Relaxed crystal structures

RbCuMoS4 (I-4), relaxed in r2SCAN+rVV10:
{"group": "I-4", "cell": {"a": 8.006, "c": 5.373}, "sites": [["Rb", "2d", 0, 0.5, 0.75], ["Mo", "2a", 0, 0, 0], ["Cu", "2b", 0, 0, 0.5], ["S", "8g", 0.1096, 0.1966, 0.238]]}

RbBePS4 (I-4), relaxed in r2SCAN+rVV10:
{"group": "I-4", "cell": {"a": 7.889, "c": 5.349}, "sites": [["Rb", "2d", 0, 0.5, 0.75], ["P", "2a", 0, 0, 0], ["Be", "2b", 0, 0, 0.5], ["S", "8g", 0.1078, 0.1712, 0.2392]]}

RbBePO4 (P63), relaxed in r2SCAN+rVV10:
{"group": "P6_3", "cell": {"a": 5.003, "c": 8.315}, "sites": [["Rb", "2a", 0, 0, 0.25], ["P", "2b", "1/3", "2/3", 0.4514], ["Be", "2b", "1/3", "2/3", 0.0699], ["O", "2b", "1/3", "2/3", 0.2673], ["O", "6c", 0.575, 0.5864, 0.5108]]}

RbP2ON3 (P21), relaxed in r2SCAN+rVV10:
{"group": "P2_1", "cell": {"a": 4.932, "b": 4.642, "c": 8.868, "beta": 91.35}, "sites": [["Rb", "2a", 0.2326, 0.88, 0.3521], ["P", "2a", 0.8208, 0.8707, 0.004], ["P", "2a", 0.6809, 0.3948, 0.181], ["N", "2a", 0.8771, 0.2258, 0.0455], ["N", "2a", 0.7531, 0.7295, 0.1608], ["N", "2a", 0.3702, 0.3239, 0.1391], ["O", "2a", 0.7525, 0.2945, 0.3378]]}

RbP2N3S (P21), relaxed in r2SCAN+rVV10:
{"group": "P2_1", "cell": {"a": 4.964, "b": 4.666, "c": 10.076, "beta": 93.86}, "sites": [["Rb", "2a", 0.2756, 0.8, 0.3236], ["P", "2a", 0.8229, 0.8384, 0.0021], ["P", "2a", 0.6916, 0.3661, 0.1595], ["N", "2a", 0.88, 0.193, 0.0412], ["N", "2a", 0.7679, 0.6964, 0.1398], ["N", "2a", 0.3805, 0.2908, 0.1235], ["S", "2a", 0.7922, 0.2652, 0.348]]}

RbScTiO4 (P21/m), relaxed in r2SCAN+rVV10:
{"group": "P2_1/m", "cell": {"a": 5.315, "b": 6.088, "c": 6.843, "beta": 104.62}, "sites": [["Rb", "2e", 0.2012, 0.25, 0.4983], ["Sc", "2e", -0.0059, 0.25, -0.0137], ["Ti", "2b", 0.5, 0, 0], ["O", "2e", 0.3947, 0.25, 0.1496], ["O", "2e", 0.4016, 0.75, 0.1566], ["O", "4f", 0.864, 0.0035, 0.1549]]}

RbLaTiO4 (P4/nmm), relaxed in r2SCAN+rVV10:
{"group": "P4/nmm", "origin": 2, "cell": {"a": 3.864, "c": 13.711}, "sites": [["Rb", "2c", 0.25, 0.25, 0.5927], ["La", "2c", 0.25, 0.25, 0.8973], ["Ti", "2c", 0.25, 0.25, 0.2495], ["O", "4f", 0.75, 0.25, 0.2212], ["O", "2c", 0.25, 0.25, 0.068], ["O", "2c", 0.25, 0.25, 0.3763]]}

RbP2N3Se (P21), relaxed in r2SCAN+rVV10:
{"group": "P2_1", "cell": {"a": 4.989, "b": 4.685, "c": 10.327, "beta": 97.62}, "sites": [["Rb", "2a", 0.3218, 0.8, 0.3184], ["P", "2a", 0.824, 0.8441, 0.0022], ["P", "2a", 0.7122, 0.3724, 0.1562], ["N", "2a", 0.8865, 0.198, 0.0407], ["N", "2a", 0.788, 0.701, 0.1371], ["N", "2a", 0.3976, 0.2979, 0.1205], ["Se", "2a", 0.8445, 0.2712, 0.3574]]}

RbP2N3S (C2/m), relaxed in r2SCAN+rVV10:
{"group": "C2/m", "cell": {"a": 7.197, "b": 6.801, "c": 9.967, "beta": 84.31}, "sites": [["Rb", "4i", 0.717, 0, 0.324], ["P", "4g", 0, 0.1864, 0], ["P", "4i", 0.3019, 0, 0.1593], ["N", "4i", 0.137, 0, 0.0483], ["N", "8j", 0.4162, 0.201, 0.1301], ["S", "4i", 0.1928, 0, 0.3509]]}

RbP2N3S (Pma2), relaxed in r2SCAN+rVV10:
{"group": "Pma2", "cell": {"a": 5.576, "b": 9.86, "c": 4.004}, "sites": [["Rb", "2c", 0.75, 0.3721, 0.09], ["P", "2a", 0, 0, -0.0365], ["P", "2c", 0.25, 0.1559, 0.3973], ["N", "2c", 0.25, 0.0097, 0.7163], ["N", "4d", 0.0075, 0.1334, 0.1916], ["S", "2c", 0.25, 0.3405, 0.6041]]}
